Relaxed structures: CaIn2Si2

Biaxial strain was applied to CaIn2Si2 in the (001) plane. Positive strain is tensile. Indices refer to the conventional cell of the ordered crystal (P4mm). The atoms and the rest of the lattice relaxed, so that the only stress is the imposed one.

CaIn2Si2 (P4mm), +1% biaxial strain in the (001) plane, relaxed in PBEsol (GPAW):
{"group": "P4mm", "cell": {"a": 4.393, "c": 7.107}, "sites": [["Ca", "1b", 0.5, 0.5, 0.4277], ["In", "2c", 0, 0.5, 0.0616], ["Si", "1a", 0, 0, 0.3222], ["Si", "1b", 0.5, 0.5, 0.8426]]}

CaIn2Si2 (P4mm), +2% biaxial strain in the (001) plane, relaxed in PBEsol (GPAW):
{"group": "P4mm", "cell": {"a": 4.436, "c": 7.063}, "sites": [["Ca", "1b", 0.5, 0.5, 0.4269], ["In", "2c", 0, 0.5, 0.0614], ["Si", "1a", 0, 0, 0.3223], ["Si", "1b", 0.5, 0.5, 0.8438]]}

CaIn2Si2 (P4mm), +3% biaxial strain in the (001) plane, relaxed in PBEsol (GPAW):
{"group": "P4mm", "cell": {"a": 4.48, "c": 7.014}, "sites": [["Ca", "1b", 0.5, 0.5, 0.4259], ["In", "2c", 0, 0.5, 0.0612], ["Si", "1a", 0, 0, 0.3224], ["Si", "1b", 0.5, 0.5, 0.8451]]}

CaIn2Si2 (P4mm), +3% biaxial strain in the (001) plane, other dimensions held, relaxed in PBEsol (GPAW):
{"group": "P4mm", "cell": {"a": 4.48, "c": 7.152}, "sites": [["Ca", "1b", 0.5, 0.5, 0.4281], ["In", "2c", 0, 0.5, 0.0615], ["Si", "1a", 0, 0, 0.3183], ["Si", "1b", 0.5, 0.5, 0.8465]]}
